Relaxed structures from a DFT study of an O vacancy holding one H in amorphous InGaZnO4

They can include metastable forms and reference structures, such as a clean host or a free molecule. Learned potentials proposed many of the starting structures, and made any amorphous part.

A periodic cell (Ga24HIn24O95Zn24, charge +1), relaxed in r2SCAN:
168
Lattice="12.9211 0 0 0 12.9211 0 0 0 12.9211" pbc="T T T"
Zn 11.951 5.209 0.067
O 3.673 12.305 0.101
Ga 8.894 6.844 0.17
O 8.348 3.7 0.303
O 9.075 11.471 0.279
In 3.711 4.717 0.493
O 2.851 6.774 0.466
Ga 9.985 0.092 0.633
O 5.929 7.841 0.611
Ga 4.117 8.191 0.793
O 11.461 9.718 0.948
O 1.273 11.197 0.888
O 5.817 4.872 1.135
O 6.453 1.506 1.185
In 7.593 9.845 1.322
O 3.482 2.502 1.369
O 9.618 1.655 1.504
O 0.521 2.642 1.524
O 12.915 5.913 1.532
In 12.099 7.84 1.491
Ga 12.51 11.078 1.513
O 11.49 12.641 1.618
Ga 7.936 2.479 1.652
O 3.755 9.725 1.686
O 8.153 6.546 1.873
Ga 6.233 6.498 1.996
In 2.963 11.579 2.042
In 11.449 2.724 2.069
Zn 1.697 6.541 2.299
Zn 4.919 1.522 2.414
Ga 2.016 3.212 2.368
O 2.855 4.886 2.423
O 4.507 7.28 2.599
O 0.946 8.441 2.574
O 10.797 4.474 2.892
O 6.217 10.01 2.851
Zn 9.399 5.731 3.115
O 8.907 9.972 3.065
O 3.756 0.144 3.173
O 10.812 7.339 3.241
O 8.134 2.98 3.373
O 12.515 10.914 3.378
Zn 12.224 5.468 3.696
In 4.255 9.173 3.663
O 4.989 2.843 3.796
In 11.245 12.568 3.83
O 6.207 5.918 3.936
Ga 0.891 9.71 3.906
O 11.541 1.755 3.959
Zn 3.991 5.94 3.95
Ga 9.882 8.704 4.012
O 2.541 10.617 3.998
O 9.13 0.206 4.062
O 1.891 2.746 4.128
O 1.038 6.059 4.186
Ga 7.278 9.747 4.309
Zn 9.584 2.133 4.382
In 6.655 3.899 4.399
O 8.187 8.184 4.737
Ga 3.551 3.011 4.92
O 8.642 5.345 4.976
In 2.914 12.714 5.041
O 3.38 7.651 5.11
O 0.887 0.19 5.162
Ga 7.377 6.676 5.222
O 5.52 9.46 5.324
Ga 7.862 12.745 5.28
In 0.19 2.406 5.351
Ga 1.606 7.231 5.41
O 6.095 0.149 5.514
O 12.013 4.326 5.502
O 3.836 4.746 5.469
O 0.641 8.81 5.549
O 10.62 9.413 5.577
O 7.787 10.885 5.7
O 11.217 12.269 5.878
O 3.578 1.59 6.103
O 9.512 2.72 6.212
O 6.388 3.469 6.373
In 10.097 4.711 6.439
Zn 4.683 8.024 6.601
In 9.744 11.045 6.587
In 5.57 11.182 6.662
O 3.506 11.614 6.697
Ga 12.835 12.609 6.665
O 6.475 6.906 6.822
In 11.961 8.413 6.845
In 5.684 1.611 7.018
O 1.558 3.576 7.02
O 10.643 6.803 6.997
O 8.627 12.882 7.027
Zn 0.055 4.908 7.084
O 1.198 6.513 7.139
O 12.825 1.444 7.229
In 2.999 5.106 7.301
Zn 6.665 5.018 7.448
Ga 9.058 1.667 7.594
O 0.32 11.111 7.645
Zn 2.386 1.98 7.786
Zn 2.212 10.827 7.803
O 8.625 5.192 8.049
O 3.827 6.895 8.007
O 5.38 9.566 8.03
H 10.471 10.427 8.154
O 11.546 4.281 8.29
O 5.776 12.605 8.252
Ga 9.39 6.869 8.38
Zn 6.675 8.183 8.423
O 7.502 2.017 8.579
O 4.371 2.061 8.566
Zn 12.038 2.38 8.684
Zn 1.753 7.681 8.711
O 8.519 8.463 8.717
O 10.286 1.546 8.928
O 12.671 8.477 8.88
O 2.655 9.355 8.932
O 2.13 0.511 9.042
O 5.998 4.899 9.214
Zn 7.324 0.156 9.315
O 3.129 4.401 9.299
Zn 9.424 9.974 9.473
In 4.155 0.154 9.553
Zn 7.85 3.793 9.607
Ga 4.352 9.529 9.625
In 12.551 10.52 9.594
Ga 10.961 4.826 9.948
In 4.42 6.262 9.945
O 10.312 6.561 9.925
O 8.918 11.859 9.952
O 11.961 12.561 9.997
In 4.845 3.343 10.137
Ga 10.27 0.26 10.202
O 0.286 2.51 10.241
O 5.529 8.101 10.201
Ga 0.773 0.397 10.333
O 2.194 6.616 10.394
In 1.404 4.412 10.464
O 4.186 11.167 10.5
O 1.215 11.378 10.539
O 9.594 3.796 10.581
O 10.883 9.637 10.733
In 11.767 7.618 10.896
O 12.464 5.345 10.975
O 4.373 1.556 11.245
O 6.722 3.188 11.24
O 6.582 12.895 11.162
O 4.784 5.016 11.625
Zn 7.913 11.594 11.665
Zn 6.724 8.175 11.8
O 9.891 1.021 11.869
O 7.64 6.229 11.876
Ga 1.986 7.577 11.948
O 3.292 8.931 11.975
In 2.391 10.815 12.046
O 1.043 0.769 12.126
Zn 5.261 11.628 12.131
Zn 6.23 1.548 12.195
Ga 9.691 2.918 12.186
O 0.306 8.171 12.214
O 2.13 3.65 12.25
Zn 0.239 2.539 12.415
Ga 6.75 4.695 12.407
O 6.604 10.315 12.384
Zn 10.147 9.87 12.541
In 2.887 1.436 12.656
O 8.612 8.671 12.772
O 11.374 3.34 12.874
O 10.729 6.808 12.856

A periodic cell (Ga24HIn24O95Zn24, charge +1), relaxed in HSE06:
168
Lattice="12.9211 0 0 0 12.9211 0 0 0 12.9211" pbc="T T T"
Zn 11.938 5.226 0.058
O 3.668 12.288 0.096
Ga 8.88 6.858 0.179
O 8.34 3.675 0.293
O 9.084 11.482 0.283
In 3.699 4.728 0.482
O 2.839 6.775 0.469
Ga 9.997 0.1 0.633
O 5.884 7.802 0.593
Ga 4.097 8.189 0.806
O 11.485 9.717 0.938
O 1.28 11.206 0.898
O 5.797 4.87 1.116
O 6.457 1.504 1.188
In 7.631 9.898 1.336
O 3.469 2.48 1.367
O 9.628 1.655 1.512
O 0.512 2.651 1.537
O 12.89 5.928 1.536
In 12.081 7.842 1.507
Ga 12.519 11.074 1.523
O 11.488 12.628 1.618
Ga 7.941 2.47 1.655
O 3.762 9.717 1.714
O 8.137 6.525 1.867
Ga 6.22 6.489 1.985
In 2.968 11.563 2.045
In 11.448 2.738 2.073
Zn 1.677 6.534 2.291
Zn 4.914 1.519 2.418
Ga 2.019 3.201 2.365
O 2.847 4.876 2.405
O 4.513 7.278 2.617
O 0.919 8.445 2.579
O 6.239 10.009 2.836
O 10.796 4.471 2.898
Zn 9.394 5.73 3.12
O 8.921 9.989 3.08
O 3.76 0.119 3.173
O 10.793 7.35 3.235
O 8.121 2.981 3.373
O 12.517 10.925 3.382
Zn 12.223 5.47 3.704
In 4.258 9.17 3.671
O 4.971 2.843 3.8
In 11.231 12.575 3.81
O 11.544 1.751 3.95
O 6.212 5.889 3.933
Ga 0.884 9.712 3.907
Zn 3.988 5.931 3.955
Ga 9.868 8.704 4.021
O 2.534 10.606 3.993
O 9.132 0.213 4.068
O 1.885 2.752 4.13
O 1.041 6.071 4.186
Ga 7.274 9.754 4.308
Zn 9.585 2.141 4.387
In 6.639 3.879 4.397
O 8.164 8.177 4.702
Ga 3.539 3.013 4.93
O 8.657 5.357 4.989
In 2.918 12.722 5.034
O 3.378 7.66 5.115
O 0.911 0.207 5.175
Ga 7.375 6.667 5.208
In 0.186 2.403 5.342
O 5.52 9.485 5.309
Ga 7.876 12.74 5.29
Ga 1.607 7.234 5.412
O 6.118 0.151 5.541
O 12.008 4.319 5.503
O 3.817 4.743 5.481
O 0.626 8.801 5.549
O 10.6 9.381 5.598
O 7.8 10.883 5.696
O 11.236 12.223 5.839
O 3.592 1.59 6.104
O 9.51 2.724 6.22
O 6.384 3.466 6.367
In 10.097 4.707 6.444
Zn 4.688 8.018 6.598
In 9.756 11.039 6.571
Ga 12.829 12.617 6.647
In 5.566 11.192 6.656
O 3.512 11.605 6.662
O 6.481 6.906 6.808
In 11.955 8.4 6.845
In 5.691 1.615 7.023
O 1.564 3.568 7.023
O 10.656 6.79 7.008
O 8.661 12.874 7.018
Zn 0.058 4.895 7.078
O 1.206 6.507 7.135
O 12.766 1.449 7.194
In 2.988 5.105 7.309
Zn 6.67 5.018 7.451
Ga 9.074 1.656 7.595
O 0.328 11.147 7.654
Zn 2.424 1.992 7.797
Zn 2.21 10.816 7.763
O 3.835 6.876 8.008
O 5.4 9.568 8.009
O 8.631 5.192 8.053
H 10.477 10.441 8.142
O 11.551 4.279 8.294
O 5.765 12.603 8.254
Ga 9.403 6.861 8.384
Zn 6.687 8.183 8.417
O 7.515 2.004 8.569
O 4.396 2.062 8.575
Zn 12.041 2.376 8.684
Zn 1.755 7.681 8.716
O 8.53 8.45 8.724
O 10.285 1.539 8.94
O 12.667 8.502 8.863
O 2.674 9.354 8.894
O 2.146 0.529 9.061
O 5.982 4.899 9.209
Zn 7.316 0.151 9.317
O 3.109 4.389 9.298
Zn 9.43 9.973 9.471
In 4.161 0.164 9.563
Zn 7.856 3.778 9.612
Ga 4.362 9.541 9.589
In 12.559 10.533 9.585
Ga 10.975 4.824 9.95
In 4.421 6.266 9.94
O 10.338 6.559 9.919
O 8.92 11.861 9.963
O 11.968 12.562 10.009
In 4.835 3.356 10.138
Ga 10.277 0.255 10.208
O 0.292 2.508 10.24
O 5.515 8.113 10.193
Ga 0.78 0.4 10.336
O 2.21 6.623 10.395
In 1.408 4.402 10.477
O 4.189 11.165 10.48
O 1.21 11.376 10.548
O 9.607 3.799 10.586
O 10.892 9.642 10.729
In 11.759 7.629 10.897
O 12.476 5.335 10.974
O 4.367 1.566 11.244
O 6.707 3.204 11.235
O 6.574 12.9 11.167
O 4.761 5.02 11.612
Zn 7.912 11.615 11.678
Zn 6.699 8.198 11.82
O 9.901 1.022 11.874
O 7.636 6.236 11.887
Ga 1.983 7.579 11.947
O 3.259 8.949 12.012
O 1.062 0.776 12.122
In 2.377 10.823 12.052
Zn 5.256 11.61 12.114
Zn 6.23 1.561 12.194
Ga 9.701 2.921 12.188
O 0.3 8.152 12.192
O 2.13 3.654 12.258
Zn 0.248 2.538 12.429
Ga 6.746 4.702 12.405
O 6.617 10.321 12.404
Zn 10.158 9.865 12.547
In 2.898 1.422 12.656
O 8.609 8.686 12.811
O 11.375 3.345 12.883
O 10.713 6.821 12.853

A periodic cell (Ga24HIn24O95Zn24, net moment 1 μB), relaxed in r2SCAN:
168
Lattice="12.9211 0 0 0 12.9211 0 0 0 12.9211" pbc="T T T"
O 11.341 3.384 0.009
Zn 11.912 5.243 0.141
O 3.617 12.311 0.067
Ga 8.878 6.853 0.182
O 9.056 11.468 0.238
O 8.325 3.687 0.285
In 3.719 4.7 0.488
O 2.826 6.751 0.488
Ga 9.981 0.071 0.622
O 5.922 7.825 0.602
Ga 4.115 8.168 0.796
O 11.421 9.742 0.947
O 1.225 11.274 0.877
O 5.816 4.859 1.13
O 6.442 1.49 1.151
O 3.464 2.456 1.326
In 7.568 9.878 1.295
O 9.6 1.658 1.451
O 0.526 2.591 1.452
In 12.078 7.869 1.517
Ga 12.471 11.09 1.533
Ga 7.918 2.471 1.637
O 12.881 5.923 1.613
O 3.672 9.708 1.666
O 11.46 12.653 1.655
O 8.146 6.522 1.877
Ga 6.233 6.485 1.995
In 2.923 11.585 2.039
In 11.465 2.667 2.067
Ga 2.004 3.169 2.326
Zn 1.691 6.538 2.305
Zn 4.903 1.504 2.377
O 2.836 4.846 2.405
O 4.492 7.271 2.594
O 0.923 8.456 2.595
O 6.153 10.017 2.805
O 10.787 4.417 2.909
O 8.852 9.988 3.027
Zn 9.424 5.73 3.118
O 3.74 0.133 3.16
O 10.769 7.36 3.229
O 8.102 2.962 3.362
O 12.473 10.9 3.399
Zn 12.249 5.416 3.677
In 4.201 9.168 3.653
O 4.963 2.823 3.765
Zn 3.957 5.941 3.946
O 6.201 5.908 3.928
Ga 0.843 9.698 3.947
In 11.215 12.535 3.915
O 9.137 0.233 4.031
O 11.55 1.726 3.972
Ga 9.837 8.732 3.992
O 2.494 10.616 3.998
O 1.876 2.7 4.088
O 1.054 6.056 4.185
Ga 7.222 9.748 4.259
Zn 9.591 2.17 4.361
In 6.62 3.887 4.382
O 8.138 8.19 4.684
Ga 3.527 2.992 4.895
O 8.66 5.343 4.974
In 2.885 12.71 5.025
O 3.345 7.653 5.101
O 0.84 0.153 5.153
Ga 7.389 6.665 5.208
Ga 7.842 12.775 5.222
O 5.485 9.428 5.294
In 0.2 2.389 5.354
O 3.84 4.722 5.441
Ga 1.572 7.225 5.435
O 6.069 0.186 5.454
O 12.044 4.308 5.474
O 10.557 9.462 5.532
O 0.578 8.789 5.589
O 7.702 10.923 5.619
O 11.158 12.232 5.987
O 3.549 1.573 6.085
O 9.554 2.731 6.194
O 6.383 3.458 6.359
In 10.124 4.722 6.449
Zn 4.698 8.003 6.579
In 5.614 11.184 6.612
O 3.548 11.6 6.64
In 9.623 11.002 6.717
Ga 12.816 12.575 6.685
O 6.487 6.892 6.803
In 11.842 8.47 6.894
O 8.538 0.02 6.979
In 5.681 1.599 6.993
O 1.586 3.546 6.977
O 10.585 6.809 7.022
Zn 0.081 4.886 7.071
O 1.259 6.449 7.138
O 0.014 1.411 7.269
In 3.03 5.08 7.29
Zn 6.682 5.001 7.449
Ga 9.058 1.685 7.567
Zn 2.282 10.732 7.698
O 0.43 11.13 7.668
Zn 2.368 1.941 7.776
O 3.856 6.881 7.983
O 5.466 9.58 8.007
O 8.609 5.106 8.075
H 10.919 9.956 8.099
O 11.534 4.293 8.213
O 5.783 12.608 8.219
Zn 6.744 8.18 8.383
O 4.362 2.051 8.543
Ga 9.442 6.726 8.513
O 7.528 2.03 8.589
Zn 12.051 2.379 8.625
Zn 1.783 7.662 8.697
O 10.331 1.484 8.859
O 8.546 8.298 8.884
O 12.779 8.33 8.924
O 2.737 9.322 8.868
O 2.143 0.515 9.121
Zn 7.37 0.129 9.245
O 5.969 4.922 9.193
O 3.122 4.397 9.293
Zn 9.456 9.953 9.298
In 12.514 10.373 9.508
In 4.205 0.16 9.563
Zn 7.968 3.773 9.608
Ga 4.416 9.544 9.58
In 4.461 6.285 9.932
O 8.95 11.854 9.924
O 11.972 12.463 9.914
O 10.439 6.361 9.97
In 4.862 3.353 10.102
Ga 11.253 4.628 10.05
Ga 10.307 0.24 10.175
O 5.553 8.118 10.19
Ga 0.812 0.041 10.307
O 12.766 3.125 10.293
O 2.272 6.652 10.413
In 1.451 4.579 10.511
O 4.169 11.157 10.487
O 9.704 3.731 10.584
O 1.161 11.152 10.602
O 10.842 9.575 10.697
In 11.772 7.588 10.929
O 6.568 12.893 11.104
O 4.38 1.574 11.239
O 6.745 3.196 11.197
O 12.577 5.546 11.156
O 4.791 5.012 11.62
Zn 7.904 11.573 11.602
Zn 6.734 8.171 11.785
O 0.972 0.896 11.906
O 9.976 0.998 11.853
O 7.644 6.222 11.876
Ga 1.965 7.575 11.976
O 3.323 8.881 11.99
In 2.406 10.721 12.107
Zn 5.24 11.66 12.113
Zn 6.244 1.552 12.152
Ga 9.697 2.896 12.203
O 2.144 3.641 12.223
Zn 0.164 2.63 12.306
O 0.319 8.233 12.262
Ga 6.747 4.689 12.389
O 6.575 10.342 12.373
Zn 10.133 9.851 12.496
In 2.823 1.457 12.58
O 8.576 8.674 12.765
O 10.711 6.849 12.915

A periodic cell (Ga24HIn24O95Zn24, net moment 1 μB), relaxed in HSE06:
168
Lattice="12.9211 0 0 0 12.9211 0 0 0 12.9211" pbc="T T T"
O 11.345 3.389 0.016
Zn 11.896 5.261 0.135
O 3.606 12.293 0.061
Ga 8.865 6.866 0.191
O 9.067 11.476 0.244
O 8.313 3.656 0.267
In 3.709 4.714 0.478
O 2.816 6.756 0.493
Ga 9.994 0.077 0.624
O 5.881 7.787 0.588
Ga 4.099 8.167 0.815
O 11.437 9.74 0.941
O 1.226 11.273 0.892
O 5.798 4.855 1.107
O 6.444 1.491 1.151
O 3.448 2.428 1.324
In 7.603 9.931 1.308
O 9.611 1.659 1.457
O 0.517 2.596 1.458
In 12.054 7.87 1.532
Ga 12.473 11.084 1.546
Ga 7.922 2.462 1.637
O 12.855 5.936 1.619
O 3.674 9.698 1.703
O 11.458 12.64 1.658
O 8.132 6.497 1.87
Ga 6.223 6.472 1.986
In 2.922 11.567 2.045
In 11.467 2.679 2.07
Ga 2.006 3.157 2.318
Zn 1.67 6.534 2.296
Zn 4.895 1.498 2.38
O 2.828 4.835 2.384
O 4.5 7.266 2.614
O 0.889 8.461 2.601
O 6.17 10.017 2.79
O 10.787 4.411 2.915
O 8.86 10.01 3.042
Zn 9.423 5.731 3.124
O 3.744 0.103 3.162
O 10.743 7.373 3.221
O 8.089 2.966 3.359
O 12.47 10.913 3.407
Zn 12.254 5.41 3.683
In 4.199 9.162 3.666
O 4.941 2.821 3.769
O 6.209 5.874 3.923
In 11.198 12.542 3.899
O 9.136 0.245 4.035
O 11.554 1.722 3.963
Zn 3.95 5.931 3.952
Ga 9.817 8.734 3.998
Ga 0.83 9.699 3.953
O 2.482 10.606 3.999
O 1.869 2.71 4.086
O 1.062 6.065 4.183
Ga 7.213 9.755 4.256
Zn 9.591 2.182 4.365
In 6.599 3.863 4.377
O 8.109 8.182 4.645
Ga 3.51 2.995 4.904
O 8.681 5.358 4.99
In 2.893 12.711 5.022
O 3.341 7.66 5.107
O 0.867 0.167 5.168
Ga 7.388 6.653 5.194
Ga 7.856 12.767 5.229
In 0.197 2.382 5.346
O 5.48 9.449 5.282
Ga 1.57 7.228 5.438
O 6.091 0.19 5.474
O 12.042 4.298 5.473
O 3.827 4.719 5.456
O 10.533 9.43 5.548
O 0.558 8.778 5.591
O 7.703 10.921 5.618
O 11.172 12.195 5.953
O 3.562 1.572 6.082
O 9.558 2.737 6.203
O 6.388 3.449 6.351
In 10.128 4.721 6.46
Zn 4.7 8.001 6.577
In 5.618 11.193 6.608
O 3.56 11.594 6.614
In 9.634 10.993 6.71
Ga 12.81 12.583 6.67
O 6.49 6.888 6.787
In 11.831 8.459 6.9
O 8.57 0.014 6.966
In 5.685 1.6 6.993
O 1.596 3.537 6.968
O 10.594 6.797 7.042
Zn 0.088 4.872 7.062
O 1.265 6.442 7.133
O 12.887 1.419 7.241
In 3.02 5.083 7.3
Zn 6.689 4.995 7.451
Ga 9.076 1.672 7.564
Zn 2.281 10.747 7.682
O 0.437 11.168 7.684
Zn 2.4 1.953 7.78
O 3.851 6.873 7.986
O 5.494 9.584 7.99
O 8.61 5.101 8.092
H 10.962 9.93 8.077
O 11.539 4.298 8.215
O 5.779 12.614 8.219
Zn 6.755 8.171 8.374
O 4.384 2.054 8.547
Ga 9.45 6.715 8.527
O 7.548 2.018 8.582
Zn 12.045 2.385 8.625
Zn 1.79 7.668 8.702
O 2.762 9.327 8.83
O 10.332 1.474 8.87
O 8.55 8.28 8.893
O 12.792 8.338 8.928
O 2.158 0.522 9.122
O 5.922 4.934 9.171
Zn 7.366 0.129 9.253
O 3.091 4.383 9.289
Zn 9.46 9.944 9.293
Ga 4.43 9.56 9.546
In 12.52 10.376 9.498
In 4.214 0.172 9.565
Zn 7.996 3.745 9.611
In 4.458 6.299 9.93
O 8.948 11.862 9.94
O 11.981 12.458 9.932
O 10.463 6.359 9.972
In 4.848 3.372 10.097
Ga 11.273 4.626 10.053
Ga 10.314 0.232 10.182
O 5.539 8.133 10.186
Ga 0.825 0.035 10.298
O 12.779 3.139 10.29
O 2.286 6.657 10.423
In 1.457 4.585 10.533
O 4.181 11.164 10.46
O 9.727 3.727 10.592
O 1.166 11.148 10.595
O 10.852 9.575 10.688
In 11.785 7.592 10.916
O 6.561 12.903 11.115
O 4.374 1.586 11.231
O 6.73 3.219 11.178
O 12.587 5.548 11.158
O 4.769 5.019 11.607
Zn 7.903 11.598 11.62
Zn 6.713 8.197 11.808
O 0.996 0.9 11.889
O 9.988 0.997 11.859
O 7.64 6.229 11.884
Ga 1.964 7.583 11.98
O 3.294 8.905 12.031
Zn 6.241 1.574 12.148
In 2.381 10.732 12.115
Zn 5.232 11.644 12.097
Ga 9.711 2.894 12.208
O 2.15 3.646 12.232
O 0.315 8.224 12.246
Zn 0.171 2.627 12.308
Ga 6.743 4.698 12.381
O 6.585 10.351 12.394
Zn 10.143 9.837 12.495
In 2.833 1.45 12.574
O 8.569 8.688 12.8
O 10.697 6.863 12.916

A periodic cell (Ga24HIn24O95Zn24, charge -1), relaxed in r2SCAN:
168
Lattice="12.9211 0 0 0 12.9211 0 0 0 12.9211" pbc="T T T"
Zn 12.022 5.237 0.059
O 3.64 12.307 0.065
Ga 8.837 6.833 0.158
O 9.02 11.505 0.193
O 8.322 3.72 0.305
O 2.838 6.74 0.442
In 3.682 4.718 0.476
Ga 9.946 0.099 0.582
O 5.894 7.896 0.598
Ga 4.045 8.181 0.761
O 11.435 9.686 0.823
O 1.216 11.188 0.826
O 5.778 4.884 1.119
O 6.418 1.504 1.151
In 7.391 9.803 1.236
O 3.47 2.496 1.352
Ga 12.438 11.067 1.436
O 9.588 1.666 1.46
O 0.51 2.597 1.515
In 12.04 7.794 1.515
Ga 7.905 2.47 1.629
O 3.652 9.708 1.649
O 11.429 12.625 1.587
O 12.792 5.775 1.719
O 8.094 6.524 1.852
Ga 6.179 6.505 1.986
In 2.897 11.579 1.997
In 11.438 2.694 2.063
Ga 1.998 3.188 2.349
Zn 1.629 6.507 2.303
Zn 4.898 1.515 2.404
O 2.807 4.876 2.411
O 0.906 8.399 2.538
O 4.457 7.292 2.576
O 6.054 10.099 2.809
O 8.721 10.02 2.878
O 10.682 4.337 3.05
O 3.699 0.144 3.128
Zn 9.375 5.715 3.076
O 10.669 7.365 3.145
O 12.481 10.898 3.298
O 8.053 2.915 3.364
In 4.17 9.182 3.641
Zn 12.241 5.328 3.699
O 4.957 2.853 3.77
Ga 9.706 8.769 3.795
Ga 0.847 9.694 3.837
O 11.551 1.695 3.939
O 6.134 5.922 3.905
Zn 3.929 5.968 3.944
In 11.184 12.496 3.856
O 9.125 0.226 3.978
O 2.481 10.621 3.955
O 1.872 2.726 4.111
O 1.016 6.055 4.239
Ga 7.158 9.812 4.235
Zn 9.596 2.16 4.319
In 6.626 3.917 4.378
O 8.046 8.207 4.551
Ga 3.527 3.024 4.905
O 8.554 5.331 4.921
In 2.893 12.731 5.018
O 3.321 7.671 5.112
O 0.861 0.158 5.165
Ga 7.332 6.699 5.161
O 10.449 9.603 5.246
Ga 7.859 12.771 5.2
In 0.177 2.37 5.339
O 5.448 9.45 5.291
O 6.077 0.205 5.421
O 3.811 4.756 5.444
O 12.027 4.3 5.505
Ga 1.549 7.255 5.459
O 0.535 8.803 5.451
O 7.694 10.934 5.611
O 11.153 12.221 5.914
O 3.568 1.602 6.079
O 9.512 2.742 6.153
O 6.362 3.502 6.355
In 10.066 4.717 6.367
In 11.641 8.507 6.481
Zn 4.658 8.056 6.6
In 5.61 11.212 6.595
O 3.538 11.628 6.639
Ga 12.776 12.598 6.665
O 10.443 6.784 6.799
O 6.492 6.913 6.782
In 9.656 11.03 6.806
O 8.54 0.066 6.938
In 5.711 1.614 6.965
O 1.564 3.581 6.986
Zn 0.071 4.927 7.069
O 12.79 1.44 7.207
O 1.228 6.53 7.201
In 2.998 5.127 7.288
Zn 6.678 5.039 7.443
Ga 9.043 1.713 7.553
O 0.357 11.167 7.685
Zn 2.433 2.031 7.78
Zn 2.224 10.864 7.756
O 3.915 6.853 7.984
O 5.522 9.612 7.992
O 8.64 5.134 8.066
H 11.912 8.798 8.148
O 5.787 12.623 8.2
O 11.573 4.298 8.27
Ga 9.415 6.823 8.372
Zn 6.731 8.177 8.373
O 4.422 2.063 8.527
O 7.503 2.066 8.565
Zn 12.033 2.398 8.653
O 2.821 9.316 8.67
Zn 1.746 7.712 8.811
O 10.276 1.581 8.888
O 8.509 8.317 8.895
O 2.165 0.585 9.032
Zn 9.52 10.011 9.144
Zn 7.348 0.172 9.247
O 6.021 4.923 9.215
O 3.138 4.342 9.257
In 4.18 0.165 9.522
Ga 4.421 9.558 9.517
Zn 7.901 3.811 9.592
In 12.57 10.504 9.6
O 10.508 6.576 9.812
In 4.439 6.261 9.944
O 0.369 8.555 9.914
O 8.89 11.961 9.923
Ga 11.038 4.824 9.953
O 11.96 12.574 10
In 4.887 3.34 10.09
Ga 10.268 0.29 10.169
O 0.283 2.495 10.213
O 5.505 8.114 10.176
Ga 0.774 0.427 10.295
In 1.439 4.389 10.447
O 2.286 6.531 10.433
O 4.174 11.154 10.442
O 1.27 11.455 10.461
O 9.628 3.85 10.601
O 10.785 9.67 10.646
O 12.512 5.252 11.023
In 11.735 7.697 11.026
O 6.511 12.901 11.097
O 4.352 1.581 11.219
O 6.747 3.174 11.218
O 4.787 4.974 11.611
Zn 7.88 11.588 11.562
Zn 6.716 8.152 11.736
O 9.908 1.071 11.84
O 7.59 6.218 11.855
Ga 1.895 7.544 11.923
O 3.172 8.915 11.969
In 2.369 10.825 11.988
O 1.021 0.784 12.107
Zn 5.224 11.656 12.077
Zn 6.214 1.539 12.159
Ga 9.69 2.949 12.197
O 2.111 3.636 12.256
O 6.551 10.324 12.288
Zn 0.198 2.538 12.393
Ga 6.715 4.679 12.389
Zn 10.043 9.901 12.47
In 2.864 1.454 12.624
O 0.223 7.72 12.551
O 8.544 8.654 12.74
O 11.366 3.356 12.907
O 10.657 6.743 12.86
